Relaxed structures from a DFT study of these cases:
- an O vacancy with added N near the interface of amorphous Al2O3 on amorphous InGaZnO4
- an O vacancy near the interface of amorphous Al2O3 on amorphous InGaZnO4

They can include metastable forms and reference structures, such as a clean host or a free molecule. Learned potentials proposed many of the starting structures, and made any amorphous part.

A periodic cell (Al52Ga20In20NO157Zn20, net moment 1 μB), relaxed in r2SCAN:
270
Lattice="11 0 0 0 11 0 0 0 25.6374" pbc="T T T"
O 7.618 9.457 0.24
O 0.325 9.902 0.239
Ga 8.33 3.719 0.316
In 2.606 3.93 0.483
Zn 6.977 0.23 0.698
Zn 3.621 0.521 0.719
O 5.745 7.147 0.655
Ga 5.727 5.265 1.079
O 9.008 5.299 1.075
In 3.621 7.489 1.097
O 1.435 7.704 1.146
In 9.459 9.086 1.078
O 5.905 3.213 1.179
In 10.987 6.127 1.182
O 3.872 5.36 1.321
O 3.123 2.196 1.635
O 9.101 2.635 1.623
Zn 0.001 2.873 1.647
O 3.387 9.776 1.592
O 0.429 0.953 1.757
Zn 1.511 9.635 1.846
O 0.952 4.444 2.169
O 5.813 0.272 2.318
O 9.668 7.513 2.53
O 8.824 10.57 2.517
Ga 5.829 2.091 2.574
O 6.428 5.535 2.866
Zn 8.468 5.78 2.929
Ga 10.399 0.295 3.125
O 4.355 7.682 3.097
Ga 2.876 2.009 3.427
Zn 8.87 2.836 3.53
O 0.422 9.703 3.481
In 4.326 9.87 3.483
O 1.085 6.694 3.676
O 7.177 2.037 3.837
O 4.624 2.666 3.881
Zn 5.011 4.683 3.971
Ga 1.348 4.85 3.954
Ga 10.765 7.949 3.962
O 2.931 0.336 4.13
O 9.35 4.531 4.24
In 7.456 10.913 4.229
O 1.654 2.978 4.346
Zn 2.907 7.098 4.257
In 6.083 7.319 4.306
O 10.103 1.439 4.53
O 3.216 5.167 4.536
O 6.08 9.393 4.46
O 7.971 6.912 5.014
Zn 1.619 10.169 5.008
O 2.982 8.819 5.1
Ga 5.727 2.397 5.508
O 6.18 4.205 5.523
Zn 0.1 2.896 5.617
O 8.815 10.094 5.619
O 10.7 8.102 5.753
O 0.826 4.868 5.854
In 8.279 4.992 5.944
O 6.642 0.909 6.015
O 5.07 6.792 6.105
In 2.772 4.005 6.32
O 4.119 2.298 6.535
In 9.807 0.52 6.714
Zn 0.302 6.496 6.713
In 8.726 8.234 6.651
O 0.872 10.723 6.711
In 3.898 8.278 6.904
Zn 2.733 0.884 7.039
O 9.691 2.633 7.039
O 1.468 2.506 7.138
O 4.158 10.378 7.301
Zn 5.608 5.346 7.364
O 9.425 6.256 7.359
O 1.771 7.611 7.579
In 6.361 10.828 7.74
O 7.411 4.459 7.775
O 6.998 8.794 7.761
Ga 0.819 9.215 7.82
O 3.93 4.482 7.992
O 8.409 0.428 8.354
O 10.111 8.916 8.45
In 8.033 2.589 8.493
Ga 4.33 2.705 8.505
O 6.015 1.936 8.62
In 0.226 3.108 8.724
O 3.271 1.174 9.037
Zn 8.486 5.576 8.996
O 4.157 8.282 8.995
Ga 3.827 10.177 9.207
O 5.881 6.015 9.279
O 1.91 9.752 9.288
O 10.898 1.127 9.355
O 9.446 3.906 9.589
Zn 2.245 7.576 9.557
In 6.269 8.069 9.564
O 5.605 10.457 9.83
Zn 1.598 0.56 9.939
O 1.592 3.977 10.015
Ga 9.934 7.958 10.052
O 8.297 7.077 10.211
In 9.33 0.247 10.356
O 4.453 3.391 10.386
Ga 4.649 5.256 10.375
O 0.46 7.026 10.434
Zn 5.968 1.432 10.53
O 7.929 1.802 10.635
O 3.135 6.368 10.784
Ga 2.775 3.074 11.157
O 9.673 9.409 11.237
O 2.166 1.403 11.575
In 9.11 3.218 11.599
In 1.159 5.422 11.645
O 5.869 8.283 11.628
O 3.356 9.334 11.659
Ga 4.201 7.461 11.989
O 5.283 5.82 12.107
Zn 7.303 6.492 12.051
Zn 5.22 10.126 12.054
O 5.245 1.065 12.226
O 10.95 3.691 12.286
O 10.128 1.056 12.365
O 7.972 4.695 12.452
O 2.693 4.184 12.614
Ga 0.92 1.275 12.855
Ga 9.656 8.968 13.035
Ga 2.137 9.118 13.03
O 8.159 7.876 13.257
O 0.395 8.335 13.428
Zn 4.309 4.725 13.474
O 3.088 7.526 13.475
Ga 5.93 1.836 13.703
O 0.42 5.692 13.686
O 7.763 2.133 13.806
O 1.489 10.726 13.769
O 5.803 3.648 14.047
O 5.98 10.042 14.006
Al 0.003 4.027 14.062
Al 7.625 4.08 14.084
O 0.663 2.301 14.36
Ga 6.845 8.464 14.425
In 9.503 1.239 14.461
O 9.403 10.125 14.454
Al 0.42 7.074 14.727
O 9.367 3.815 14.778
O 5.441 7.458 15.023
O 7.34 5.586 15.07
O 3.304 9.504 15.116
O 4.981 1.289 15.239
Al 4.815 10.509 15.237
O 3.972 5.64 15.299
Al 3.586 7.508 15.264
Al 1.811 10.433 15.522
O 1.856 6.841 15.696
O 9.969 7.422 15.711
O 2.984 3.36 15.787
Al 5.693 5.821 15.894
O 0.606 4.197 15.973
Al 2.381 5.069 16.018
Al 9.631 9.253 16.046
Al 1.407 2.494 16.076
O 7.8 8.411 16.105
Al 8.373 6.594 16.203
O 2.145 0.928 16.299
Al 4.556 2.729 16.345
O 0.43 9.673 16.337
O 10.235 1.842 16.463
Al 9.789 3.678 16.595
O 5.38 9.82 16.735
O 5.629 4.121 16.77
N 8.563 10.636 16.846
O 8.001 2.849 17.074
O 8.972 5.172 17.176
O 3.848 7.605 17.243
O 6.782 6.273 17.375
Al 7.015 9.757 17.384
Al 8.727 1.341 17.454
Al 7.218 4.366 17.578
O 2.432 5.202 17.79
O 2.754 10.108 17.771
O 4.316 1.844 17.858
Al 4.203 9.186 17.893
O 1.534 2.561 18.043
Al 0.968 9.594 18.079
Al 2.665 0.965 18.156
Al 2.664 6.853 18.324
O 10.342 3.5 18.476
O 6.455 0.173 18.606
O 1.319 7.941 18.551
Al 1.153 4.314 18.675
O 10.194 9.163 18.681
O 6.924 8.642 18.751
O 0.922 0.221 18.885
Al 0.022 1.854 18.89
O 9.433 0.984 19.003
O 0.119 5.737 18.963
Al 7.203 6.899 19.029
Al 9.427 5.032 19.214
O 7.533 4.61 19.319
O 8.933 6.832 19.288
Al 10.676 7.454 19.306
Al 5.215 1.38 19.376
O 4.601 9.23 19.681
Al 9.494 10.377 19.771
O 3.409 0.828 19.872
O 3.46 6.705 19.91
Al 6.412 9.922 19.979
O 5.996 6.38 20.243
O 1.941 4.204 20.334
O 6.029 2.717 20.396
O 0.573 1.905 20.579
Al 6.235 4.58 20.702
O 8.031 10.242 20.658
Al 1.049 0.154 20.798
Al 4.869 7.697 20.763
O 5.597 0.313 20.918
O 9.794 4.681 20.95
O 2.117 9.712 20.88
Al 2.995 5.453 21.043
O 0.105 7.471 21.036
Al 3.8 10.433 20.963
O 10.499 10.386 21.168
O 6.27 8.724 21.507
Al 1.418 3.021 21.552
O 4.438 4.556 21.593
Al 6.631 1.633 21.803
Al 0.071 5.765 21.813
Al 1.69 8.133 21.797
O 3.654 8.174 22.027
O 1.853 6.248 22.13
O 8.3 2.305 22.248
Al 7.646 9.583 22.243
O 7.218 4.835 22.263
Al 8.887 4.147 22.384
O 2.784 2.438 22.54
O 1.091 0.418 22.606
O 0.505 3.986 22.657
O 3.917 10.885 22.784
Al 4.228 3.384 22.915
Al 10.669 10.218 22.943
O 7.026 0.077 23.07
O 5.677 2.398 23.12
O 9.825 5.907 23.114
O 9.123 9.051 23.063
O 0.817 8.813 23.304
Al 2.554 0.839 23.362
O 5.069 6.391 23.586
Al 6.629 5.725 23.693
Al 4.195 7.863 23.655
Al 9.33 7.424 23.803
Al 5.39 10.793 23.776
Al 8.732 1.688 23.875
O 10.043 0.52 24.211
O 9.346 3.511 24.193
O 7.619 7.137 24.197
Al 0.121 3.943 24.343
O 5.409 9.083 24.27
O 4.121 3.485 24.683
O 2.88 8.005 24.782
O 2.209 0.54 25.019
Al 5.765 2.638 25.02
Al 1.096 8.362 25.038
O 6.738 4.571 25.078
O 5.231 0.807 25.229
O 7.545 1.928 25.193
O 1.033 5.152 25.219
Al 6.612 8.189 25.225
O 10.311 7.641 25.264
O 0.619 2.577 25.352
Al 0.492 0.742 25.525

A periodic cell (Al52Ga20In20NO157Zn20, charge +3), relaxed in r2SCAN:
270
Lattice="11 0 0 0 11 0 0 0 25.6374" pbc="T T T"
O 7.612 9.5 0.232
Ga 8.33 3.782 0.305
O 0.317 9.937 0.252
In 2.615 3.97 0.503
O 5.724 7.186 0.646
Zn 7.009 0.277 0.72
Zn 3.59 0.55 0.696
Ga 5.726 5.31 1.093
O 9.002 5.355 1.098
In 3.611 7.52 1.1
In 9.448 9.114 1.057
O 5.9 3.258 1.192
In 10.99 6.167 1.192
O 1.434 7.741 1.168
O 3.874 5.39 1.37
O 3.132 2.22 1.649
O 9.133 2.716 1.614
Zn 0.038 2.921 1.646
O 3.37 9.832 1.619
O 0.447 0.998 1.751
Zn 1.493 9.665 1.858
O 0.966 4.5 2.2
O 5.845 0.308 2.378
O 8.788 10.661 2.429
Ga 5.799 2.144 2.585
O 9.656 7.581 2.552
O 6.413 5.582 2.887
Zn 8.462 5.863 2.942
Ga 10.365 0.341 3.064
O 4.306 7.709 3.117
Ga 2.852 2.038 3.435
Zn 8.844 2.915 3.497
O 0.394 9.766 3.497
In 4.285 9.898 3.51
O 7.162 2.124 3.845
O 1.018 6.73 3.763
O 4.594 2.718 3.905
Zn 4.964 4.73 3.947
Ga 1.351 4.886 3.99
Ga 10.727 8.033 3.998
In 7.355 10.939 4.109
O 2.947 0.396 4.205
O 9.356 4.582 4.247
Zn 2.841 7.156 4.248
In 6.03 7.338 4.319
O 1.66 3.022 4.376
O 10.111 1.507 4.467
O 6.017 9.403 4.513
O 3.207 5.231 4.62
O 7.943 6.944 4.988
Zn 1.606 10.239 5.01
O 2.938 8.854 5.138
O 8.763 10.063 5.42
Ga 5.703 2.449 5.495
O 6.138 4.261 5.543
Zn 0.125 2.957 5.63
O 10.686 8.195 5.819
O 6.54 0.907 5.938
O 0.844 4.88 5.915
In 8.233 5.025 5.909
O 5.114 6.828 6.197
In 9.751 0.558 6.405
In 2.793 4.062 6.404
O 4.142 2.378 6.647
In 8.651 8.274 6.585
Zn 0.268 6.513 6.679
O 0.798 10.771 6.707
In 3.839 8.26 6.926
O 9.728 2.627 7.02
Zn 2.733 0.893 7.079
O 1.513 2.516 7.177
O 9.392 6.308 7.313
Zn 5.644 5.344 7.369
O 4.119 10.357 7.357
O 1.726 7.612 7.574
In 6.26 10.809 7.639
Ga 0.733 9.206 7.726
O 7.406 4.467 7.78
O 7.023 8.836 7.81
O 8.359 0.443 8.036
O 3.978 4.543 8.165
In 8.033 2.563 8.415
O 10.04 9.008 8.519
Ga 4.329 2.631 8.602
O 6.032 1.867 8.673
In 0.216 3.026 8.727
Zn 8.6 5.551 8.927
O 4.172 8.222 9.028
O 3.252 1.086 9.114
O 1.844 9.691 9.247
Ga 3.793 10.11 9.279
O 5.918 5.984 9.515
O 10.846 1.183 9.634
O 9.419 3.855 9.563
Zn 2.128 7.608 9.554
In 6.276 8.107 9.614
In 9.29 10.877 9.793
O 5.63 10.336 9.893
Zn 1.544 0.462 9.985
O 1.588 3.849 10.059
Ga 4.349 5.181 10.122
Ga 9.896 7.878 10.076
O 8.243 7.033 10.167
O 0.373 6.878 10.34
O 4.361 3.32 10.419
O 8.084 1.508 10.547
Zn 6.117 1.297 10.55
O 3.011 6.37 10.757
O 9.702 9.391 11.147
Ga 2.739 2.919 11.263
Zn 6.973 5.774 11.363
In 9.119 3.003 11.508
O 3.385 9.306 11.521
In 1.1 5.289 11.56
O 2.071 1.261 11.659
Ga 4.216 7.346 11.944
O 5.94 8.243 11.893
O 5.118 5.68 12.014
Zn 5.08 10.222 12.049
O 5.243 1.157 12.205
O 10.877 3.448 12.347
O 8.02 4.542 12.341
O 2.632 4.097 12.667
Ga 2.259 9.114 12.987
Ga 9.913 9.388 12.98
Ga 1.04 1.032 13.107
O 10.307 0.222 13.225
O 0.514 8.434 13.393
Zn 4.306 4.595 13.477
O 0.405 5.659 13.53
O 3.259 7.625 13.485
Ga 6.027 1.791 13.711
Ga 6.71 8.432 13.699
O 8.513 8.549 13.729
O 7.891 2.074 13.752
O 5.999 10.148 13.905
O 1.954 10.661 13.932
O 5.902 3.619 13.988
Al 7.701 4.039 14.025
Al 0.107 3.99 14.074
O 0.773 2.277 14.397
Al 0.605 7.033 14.567
In 9.611 1.482 14.779
O 9.447 3.723 14.858
O 7.5 5.573 14.99
O 5.7 7.552 15.002
O 5.161 1.285 15.326
O 4.151 5.682 15.277
Al 3.77 7.531 15.274
O 3.597 9.439 15.336
Al 5.037 10.5 15.308
O 2.023 6.833 15.575
O 10.289 7.168 15.727
Al 2.124 10.373 15.703
O 3.097 3.381 15.777
Al 5.866 5.833 15.834
O 0.736 4.26 15.904
Al 2.508 5.09 16.015
O 9.175 10.571 16.007
Al 1.479 2.516 16.115
Al 8.607 6.471 16.1
O 2.286 0.963 16.342
Al 4.64 2.735 16.376
O 0.661 9.57 16.37
O 8.351 8.193 16.52
O 10.61 1.928 16.625
Al 10.069 8.75 16.565
Al 9.872 3.62 16.731
O 5.766 4.095 16.698
O 5.631 9.839 16.84
N 8.243 10.783 16.833
O 8.073 2.801 17.197
O 9.01 5.121 17.191
Al 7.169 9.169 17.248
O 3.972 7.603 17.282
O 6.807 6.268 17.37
Al 7.276 4.391 17.595
O 2.511 5.223 17.794
O 2.887 10.15 17.774
O 4.361 1.934 17.935
Al 4.325 9.197 17.892
Al 7.899 1.305 18.017
O 1.625 2.611 18.062
Al 1.19 9.595 18.147
Al 2.722 1.061 18.182
Al 2.791 6.845 18.369
O 10.374 3.521 18.536
O 10.218 9.098 18.462
Al 10.973 1.811 18.647
O 1.409 7.926 18.577
O 6.53 0.525 18.735
Al 1.239 4.309 18.709
O 0.935 0.216 18.81
O 9.373 0.835 18.845
O 0.181 5.724 18.941
O 6.957 8.625 18.853
Al 7.266 6.811 19.07
O 7.556 4.68 19.341
Al 9.491 5.031 19.26
O 9.008 6.838 19.306
Al 10.764 7.393 19.323
Al 5.131 1.52 19.529
O 4.659 9.299 19.674
Al 9.52 10.285 19.714
O 3.382 0.875 19.924
O 3.519 6.729 19.975
Al 6.422 9.991 20
O 6.036 6.412 20.297
O 0.523 1.926 20.441
O 1.969 4.234 20.372
O 6.049 2.793 20.471
O 8.064 10.262 20.635
Al 1.052 0.211 20.725
Al 6.237 4.633 20.78
Al 4.924 7.738 20.811
O 2.108 9.74 20.804
O 5.588 0.36 20.95
O 9.826 4.72 20.983
O 0.148 7.488 21.035
Al 3.795 10.428 21.004
Al 3.019 5.474 21.103
O 10.549 10.324 21.075
Al 1.36 2.999 21.511
O 6.285 8.792 21.526
O 4.459 4.58 21.64
Al 1.712 8.183 21.8
Al 6.651 1.673 21.868
Al 0.113 5.784 21.865
O 3.671 8.311 22.018
O 1.888 6.304 22.173
O 8.315 2.352 22.271
O 7.24 4.88 22.304
Al 7.663 9.632 22.253
Al 8.911 4.205 22.422
O 1.069 0.486 22.523
O 2.76 2.471 22.518
O 0.516 4.001 22.66
O 3.904 10.933 22.8
Al 4.205 3.393 22.938
Al 10.683 10.255 22.895
O 9.15 9.092 23.04
O 7.034 0.124 23.072
O 9.844 5.947 23.133
O 5.659 2.411 23.158
Al 2.522 0.878 23.335
O 0.843 8.882 23.294
O 5.08 6.487 23.521
Al 6.62 5.787 23.708
Al 4.189 7.947 23.657
Al 9.331 7.466 23.806
Al 5.387 10.857 23.794
Al 8.756 1.738 23.896
O 10.064 0.556 24.187
O 9.363 3.56 24.216
O 7.622 7.193 24.206
O 5.4 9.148 24.284
Al 0.147 3.97 24.353
O 4.112 3.518 24.702
O 2.874 8.047 24.789
O 2.187 0.552 24.987
Al 5.759 2.671 25.046
Al 1.096 8.412 25.039
O 6.728 4.632 25.096
O 7.556 1.98 25.207
O 1.04 5.183 25.238
Al 6.598 8.24 25.227
O 5.242 0.844 25.272
O 10.324 7.678 25.259
O 0.636 2.606 25.358
Al 0.488 0.771 25.52

A periodic cell (Al52Ga20In20NO157Zn20, charge +1), relaxed in r2SCAN:
270
Lattice="11 0 0 0 11 0 0 0 25.6374" pbc="T T T"
O 7.63 9.495 0.235
Ga 8.371 3.767 0.313
O 0.344 9.94 0.259
In 2.636 3.962 0.485
Zn 7.02 0.273 0.708
Zn 3.616 0.545 0.688
O 5.775 7.197 0.707
Ga 5.75 5.303 1.1
O 9.027 5.346 1.112
In 3.638 7.512 1.098
In 9.467 9.11 1.06
O 5.903 3.242 1.202
In 0.005 6.163 1.189
O 1.452 7.735 1.174
O 3.895 5.385 1.353
O 3.141 2.216 1.64
O 9.146 2.677 1.617
Zn 0.046 2.918 1.639
O 3.397 9.819 1.607
O 0.472 0.995 1.756
Zn 1.518 9.662 1.864
O 0.981 4.492 2.201
O 5.867 0.297 2.374
O 8.818 10.638 2.452
Ga 5.831 2.132 2.6
O 9.663 7.574 2.563
O 6.421 5.55 2.909
Zn 8.478 5.843 2.954
Ga 10.392 0.337 3.072
O 4.306 7.688 3.126
Ga 2.855 2.027 3.422
Zn 8.862 2.899 3.497
O 0.415 9.754 3.504
In 4.309 9.88 3.5
O 1.027 6.719 3.768
O 7.187 2.1 3.863
O 4.601 2.69 3.908
Zn 4.974 4.7 3.973
Ga 1.359 4.87 3.989
Ga 10.738 8.024 4.004
In 7.375 10.921 4.123
O 2.948 0.368 4.153
O 9.351 4.564 4.269
Zn 2.848 7.14 4.263
In 6.028 7.307 4.334
O 1.666 3.001 4.38
O 10.127 1.487 4.488
O 6.045 9.37 4.48
O 3.21 5.209 4.624
O 7.933 6.912 5.024
Zn 1.631 10.234 5.016
O 2.955 8.843 5.144
Ga 5.659 2.413 5.528
O 8.765 10.059 5.459
Zn 0.11 2.95 5.64
O 6.122 4.218 5.576
O 10.67 8.168 5.823
O 6.459 0.844 5.921
O 0.837 4.867 5.902
In 8.226 4.985 5.939
O 5.092 6.806 6.208
In 9.753 0.557 6.45
In 2.773 4.038 6.415
In 8.641 8.254 6.614
O 4.092 2.338 6.66
Zn 0.249 6.486 6.689
O 0.801 10.745 6.703
O 9.681 2.64 7.02
In 3.824 8.245 6.95
Zn 2.667 0.867 7.15
O 1.467 2.514 7.193
O 9.389 6.27 7.336
Zn 5.63 5.341 7.418
O 4.071 10.335 7.399
O 1.707 7.587 7.57
Ga 0.703 9.181 7.732
In 6.214 10.791 7.661
O 7.393 4.456 7.809
O 6.986 8.812 7.809
O 8.312 0.43 8.04
O 3.949 4.517 8.163
In 8.009 2.549 8.459
O 10.003 8.97 8.508
Ga 4.288 2.611 8.62
O 5.997 1.859 8.67
In 0.174 3.011 8.766
Zn 8.608 5.516 8.968
O 4.143 8.198 9.046
O 3.211 1.064 9.149
O 1.794 9.649 9.255
Ga 3.749 10.072 9.344
O 10.833 1.081 9.457
O 5.878 5.966 9.508
O 9.378 3.806 9.629
Zn 2.081 7.565 9.556
In 6.247 8.089 9.626
In 9.246 10.854 9.803
O 5.613 10.325 9.888
Zn 1.498 0.41 10.027
O 1.554 3.844 10.068
Ga 9.872 7.871 10.11
Ga 4.329 5.159 10.161
O 8.217 7.025 10.166
O 0.329 6.83 10.325
O 4.315 3.299 10.422
Zn 6.085 1.265 10.547
O 8.053 1.48 10.547
O 2.982 6.36 10.761
O 9.726 9.398 11.153
Ga 2.693 2.901 11.282
Zn 6.959 5.819 11.412
O 3.335 9.38 11.492
In 9.024 2.943 11.636
In 1.034 5.258 11.595
O 1.948 1.276 11.665
Ga 4.192 7.314 11.944
O 5.891 8.204 11.859
O 5.089 5.645 12.011
Zn 5.021 10.235 12.08
O 5.199 1.185 12.192
O 10.83 3.447 12.349
O 8.012 4.59 12.368
O 2.622 4.111 12.653
Ga 2.216 9.138 12.981
Ga 9.863 9.418 13.028
Ga 0.912 1.056 13.135
O 10.187 0.273 13.194
O 0.475 8.434 13.374
Zn 4.273 4.594 13.522
O 3.227 7.644 13.451
O 7.887 2.104 13.637
O 0.349 5.645 13.555
O 8.468 8.431 13.578
Ga 6.019 1.827 13.684
Ga 6.683 8.426 13.7
O 5.948 10.134 13.849
O 1.865 10.678 13.912
O 5.9 3.649 14.002
Al 0.044 3.96 14.108
Al 7.699 4.085 14.058
O 0.783 2.312 14.403
Al 0.556 7.045 14.578
In 9.384 1.322 14.949
O 9.394 3.692 14.878
O 7.496 5.615 15.012
O 5.662 7.551 14.977
O 5.124 1.311 15.265
O 4.139 5.691 15.283
Al 3.744 7.548 15.262
O 3.573 9.46 15.262
Al 5.027 10.524 15.283
O 2.007 6.826 15.538
O 10.255 7.23 15.729
Al 2.109 10.381 15.675
O 3.085 3.396 15.767
O 0.713 4.278 15.915
Al 5.86 5.85 15.856
Al 2.475 5.096 16.008
O 9.466 10.469 15.956
Al 1.45 2.513 16.112
Al 8.598 6.527 16.139
O 2.282 0.963 16.334
Al 4.638 2.751 16.348
O 0.777 9.463 16.38
N 8.094 10.922 16.444
Al 10.04 8.874 16.541
O 10.622 1.957 16.636
O 8.315 8.226 16.571
Al 9.85 3.617 16.745
O 5.777 4.096 16.695
O 5.556 9.872 16.816
Al 7.213 9.435 17.109
O 8.11 2.802 17.208
O 9.012 5.144 17.205
O 3.952 7.622 17.261
O 6.792 6.256 17.393
Al 7.289 4.373 17.617
O 2.491 5.245 17.786
O 2.926 10.172 17.8
Al 8.023 1.173 17.852
O 4.379 1.946 17.902
Al 4.347 9.202 17.895
O 1.644 2.621 18.063
Al 1.223 9.595 18.129
Al 2.741 1.068 18.169
Al 2.795 6.859 18.365
O 10.413 3.559 18.547
O 10.26 9.118 18.483
Al 10.982 1.824 18.645
O 6.589 0.564 18.705
Al 1.219 4.326 18.701
O 1.453 7.952 18.659
O 6.964 8.757 18.735
O 0.974 0.218 18.824
O 9.426 0.892 18.882
O 0.182 5.765 18.973
Al 7.275 6.981 18.987
Al 9.48 5.06 19.253
O 8.997 6.873 19.312
Al 10.764 7.441 19.329
O 7.596 4.619 19.36
Al 5.194 1.555 19.47
O 4.686 9.319 19.683
Al 9.569 10.34 19.689
O 3.435 0.918 19.909
O 3.571 6.729 19.949
Al 6.477 10.049 19.937
O 6.101 6.468 20.252
O 0.57 1.938 20.45
O 1.998 4.255 20.36
O 6.028 2.833 20.482
O 8.11 10.265 20.617
Al 1.082 0.224 20.724
Al 6.301 4.679 20.736
Al 4.955 7.768 20.782
O 5.639 0.389 20.927
O 2.171 9.774 20.855
O 9.838 4.748 20.986
Al 3.849 10.492 20.967
Al 3.046 5.498 21.085
O 0.146 7.521 21.056
O 10.582 10.336 21.079
Al 1.404 3.018 21.498
O 6.314 8.812 21.515
O 4.493 4.642 21.66
Al 6.665 1.708 21.835
Al 0.125 5.805 21.841
Al 1.74 8.195 21.793
O 3.704 8.239 22.028
O 1.897 6.311 22.152
Al 7.699 9.646 22.219
O 8.331 2.367 22.265
O 7.266 4.899 22.306
Al 8.933 4.205 22.41
O 1.092 0.499 22.539
O 2.802 2.482 22.513
O 0.54 3.999 22.652
O 3.949 10.94 22.786
Al 4.246 3.417 22.922
Al 10.712 10.259 22.884
O 9.171 9.097 23.041
O 7.078 0.135 23.071
O 5.694 2.426 23.159
O 9.886 5.947 23.151
Al 2.56 0.884 23.322
O 0.87 8.888 23.304
Al 6.659 5.775 23.729
O 5.113 6.473 23.656
Al 4.215 7.931 23.666
Al 9.361 7.473 23.8
Al 5.429 10.85 23.778
Al 8.755 1.718 23.881
O 10.08 0.555 24.191
O 9.381 3.554 24.217
O 7.659 7.183 24.224
Al 0.163 3.974 24.339
O 5.424 9.144 24.29
O 4.139 3.517 24.695
O 2.897 8.05 24.799
O 2.216 0.56 24.979
Al 5.782 2.668 25.044
Al 1.119 8.416 25.042
O 6.763 4.619 25.118
O 7.573 1.973 25.208
O 1.06 5.18 25.239
Al 6.618 8.225 25.231
O 5.265 0.836 25.261
O 10.345 7.685 25.265
O 0.656 2.611 25.357
Al 0.512 0.774 25.51
